Relaxed point defects in CaSnTe2 (R-3m)

Each is one defect in a periodic cell, named by the atoms that it adds and removes. Nearby atoms may have rearranged, and its site needn't be the most stable one. Unless it was free, the lattice is the bulk crystal's, which may come from another functional.

One interstitial H atom (Ca12HSn12Te24, charge +1), loosely relaxed in r2SCAN+rVV10:
49
Lattice="-8.9818 2.5928 -7.4132 -2.2454 -9.0748 -7.4132 -11.2272 1.2964 7.4132" pbc="T T T"
Sn -11.271 -3.768 -11.241
Te -6.737 -6.511 -9.285
Te -13.482 -2.573 -9.286
Te -9.01 -2.583 -9.289
Te -11.262 -6.484 -9.188
H -12.212 -7.047 -7.787
Ca -17.981 -5.174 -7.44
Ca -8.941 -5.166 -7.397
Ca -13.571 -5.087 -7.39
Ca -11.228 -1.295 -7.434
Te -8.985 -7.786 -5.607
Te -4.49 -7.789 -5.588
Te -20.21 -3.897 -5.599
Te -15.759 -3.869 -5.564
Te -11.231 -3.895 -5.607
Te -6.72 -3.886 -5.588
Te -13.472 -0.007 -5.593
Te -8.983 -0.006 -5.588
Sn -11.307 1.247 -3.778
Sn -6.652 1.197 -3.831
Sn -15.706 -6.46 -3.683
Sn -11.217 -6.479 -3.745
Sn -6.758 -6.491 -3.741
Sn -17.992 -2.613 -3.711
Sn -13.481 -2.601 -3.701
Sn -8.997 -2.613 -3.74
Sn -4.501 -2.598 -3.69
Sn -15.729 1.288 -3.701
Te -13.484 -5.195 -1.858
Te -8.997 -5.192 -1.877
Te -6.724 -1.311 -1.875
Te -2.25 -1.299 -1.857
Te -17.978 2.589 -1.86
Te -13.487 2.593 -1.85
Te -15.728 -1.303 -1.843
Te -11.234 -1.308 -1.849
Ca -15.732 -3.909 -0.027
Ca -11.222 -3.915 -0.026
Ca -6.754 -3.899 -0.025
Ca -8.94 -0.137 0.02
Ca -17.986 -0.009 -0.03
Ca -13.478 -0.003 -0.044
Ca -4.488 -0.007 -0.02
Te -13.471 -2.62 1.826
Te -8.98 -2.646 1.848
Te -15.743 1.303 1.824
Te -11.21 1.291 1.75
Sn -11.197 -1.302 3.727
Ca -11.234 1.288 7.398

One interstitial H atom (Ca23HSn23Te46, charge -1), relaxed in r2SCAN+rVV10:
93
Lattice="0 2.5928 14.8264 13.4727 -2.5928 7.4132 11.2272 11.6677 0" pbc="T T T"
Te 11.258 9.049 1.81
Te 2.24 1.281 1.871
Te 8.961 5.206 1.859
Sn 4.476 2.612 3.722
Sn 8.974 2.606 3.718
Sn 11.183 6.523 3.737
Sn 13.46 10.366 3.721
Sn 6.696 -1.251 3.759
Sn 6.732 6.532 3.755
Te 17.989 7.781 5.533
Te 4.44 0.039 5.608
Te 8.981 0.04 5.605
Te 6.734 3.92 5.583
Te 11.211 3.913 5.585
Te 15.709 3.879 5.615
Te 13.451 7.782 5.594
Te 8.939 7.851 5.626
Te 11.172 11.666 5.619
Ca 2.197 1.303 7.449
Ca 6.714 1.322 7.422
Ca 11.23 1.323 7.436
Ca 4.502 5.22 7.44
Ca 8.966 5.246 7.434
Ca 13.449 5.167 7.432
Ca 17.972 5.198 7.39
Ca 11.273 9.052 7.433
Ca 15.726 9.068 7.394
Ca 20.215 9.072 7.39
Ca 15.734 1.297 7.465
Te 11.24 -1.293 9.231
Te 8.96 2.647 9.236
Te 15.688 6.459 9.228
Te 20.211 6.475 9.231
Te 17.951 10.376 9.227
Te 4.475 2.601 9.281
Te 13.471 2.586 9.303
Te 17.966 2.62 9.283
Te 6.729 6.548 9.276
Te 11.241 6.454 9.301
Te 13.509 10.364 9.287
Te 9.188 10.261 9.382
Sn 8.977 0.031 11.073
Sn 2.21 3.864 11.125
Sn 6.729 3.896 11.147
Sn 17.942 7.768 11.074
Sn 22.488 7.775 11.079
Sn 13.451 -0.023 11.169
Sn 11.215 3.845 11.152
Sn 15.741 3.921 11.16
Sn 9.006 7.74 11.16
Sn 13.511 7.787 11.151
Sn 11.287 11.666 11.172
Sn 15.763 11.658 11.163
Te 20.214 9.082 12.706
Te 6.736 9.102 12.942
Te 11.198 1.226 13.034
Te 6.78 1.251 13.028
Te 15.714 1.313 13.013
Te 4.49 5.141 13.031
Te 8.982 5.179 13.02
Te 13.45 5.165 12.999
Te 17.997 5.249 13.037
Te 11.275 9.065 13.02
Te 15.801 9.08 13.028
Te 13.532 12.968 13.028
Ca 8.984 2.635 14.833
Ca 13.439 2.558 14.846
Ca 6.724 6.517 14.823
Ca 15.657 6.452 14.826
Ca 8.982 10.372 14.797
Ca 13.536 10.361 14.846
Ca 11.231 14.248 14.814
Ca 4.527 2.561 14.871
Ca 11.219 6.489 14.857
Ca 20.208 6.816 14.963
Ca 18.246 10.21 14.96
Ca 22.167 10.204 14.955
H 20.201 9.078 15.641
Te 13.4 -0.035 16.688
Te 6.72 3.929 16.694
Te 11.231 3.911 16.696
Te 15.684 3.856 16.686
Te 13.437 7.784 16.705
Te 15.775 11.634 16.696
Te 17.749 7.649 16.787
Te 20.198 11.908 16.802
Sn 20.204 9.079 18.259
Sn 11.254 1.337 18.594
Sn 17.942 5.129 18.584
Sn 13.478 5.2 18.555
Sn 15.681 9.077 18.58
Te 13.509 2.623 20.449
Te 22.448 10.363 20.362

One interstitial H atom (Ca23HSn23Te46, atomic moments summing to 0.5 μB), relaxed in r2SCAN+rVV10:
93
Lattice="0 2.5928 14.8264 13.4727 -2.5928 7.4132 11.2272 11.6677 0" pbc="T T T"
Ca 0.011 0.004 0.012
Te 11.231 9.068 1.847
Te 2.246 1.286 1.874
Te 8.969 5.186 1.869
Sn 6.719 -1.282 3.747
Sn 4.485 2.601 3.73
Sn 8.975 2.596 3.73
Sn 6.734 6.5 3.735
Sn 11.208 6.49 3.737
Sn 13.473 10.366 3.731
Te 4.473 0.013 5.595
Te 8.983 0.018 5.602
Te 6.738 3.91 5.592
Te 11.22 3.906 5.592
Te 15.71 3.881 5.611
Te 8.964 7.825 5.6
Te 13.461 7.778 5.601
Te 17.967 7.781 5.591
Te 11.201 11.663 5.6
Ca 2.222 1.295 7.444
Ca 6.723 1.311 7.426
Ca 11.231 1.313 7.43
Ca 4.493 5.204 7.439
Ca 8.973 5.224 7.433
Ca 13.458 5.175 7.44
Ca 17.962 5.178 7.424
Ca 11.229 9.071 7.446
Ca 15.709 9.078 7.424
Ca 20.213 9.081 7.426
Ca 15.72 1.292 7.454
Te 11.241 -1.282 9.248
Te 20.208 6.47 9.248
Te 17.946 10.379 9.247
Te 4.479 2.597 9.279
Te 8.971 2.613 9.266
Te 13.469 2.589 9.296
Te 17.958 2.597 9.287
Te 6.728 6.514 9.281
Te 11.227 6.472 9.297
Te 15.708 6.473 9.267
Te 9.021 10.336 9.348
Te 13.472 10.365 9.288
Sn 8.978 0.044 11.082
Sn 2.228 3.877 11.131
Sn 6.724 3.896 11.148
Sn 17.932 7.759 11.081
Sn 22.496 7.77 11.082
Sn 15.734 11.667 11.146
Sn 13.468 -0.011 11.154
Sn 11.226 3.874 11.158
Sn 15.722 3.891 11.159
Sn 8.989 7.755 11.162
Sn 13.482 7.781 11.157
Sn 11.247 11.664 11.158
Te 20.216 9.082 12.835
Te 6.761 1.271 13.011
Te 11.212 1.26 13.015
Te 15.718 1.3 13.014
Te 4.488 5.166 13.016
Te 8.98 5.176 13.019
Te 13.471 5.18 13.012
Te 17.98 5.224 13.014
Te 6.737 9.071 12.997
Te 11.253 9.07 13.018
Te 15.766 9.074 13.013
Te 13.493 12.962 13.011
Ca 8.982 10.361 14.833
Ca 13.504 10.363 14.846
Ca 4.504 2.574 14.858
Ca 8.979 2.591 14.855
Ca 13.455 2.575 14.85
Ca 6.726 6.482 14.852
Ca 11.222 6.48 14.857
Ca 15.705 6.476 14.854
Ca 20.198 6.62 14.888
Ca 18.079 10.3 14.888
Ca 22.329 10.295 14.887
H 20.18 9.056 15.245
Te 13.431 -0.024 16.689
Te 6.726 3.893 16.699
Te 11.221 3.89 16.699
Te 15.698 3.875 16.694
Te 13.456 7.781 16.701
Te 15.74 11.646 16.695
Te 17.901 7.742 16.767
Te 20.198 11.722 16.762
Sn 11.235 1.312 18.575
Sn 13.473 5.19 18.558
Sn 17.947 5.158 18.574
Sn 15.698 9.071 18.577
Sn 20.205 9.074 18.559
Te 13.487 2.605 20.424
Te 22.46 10.372 20.414
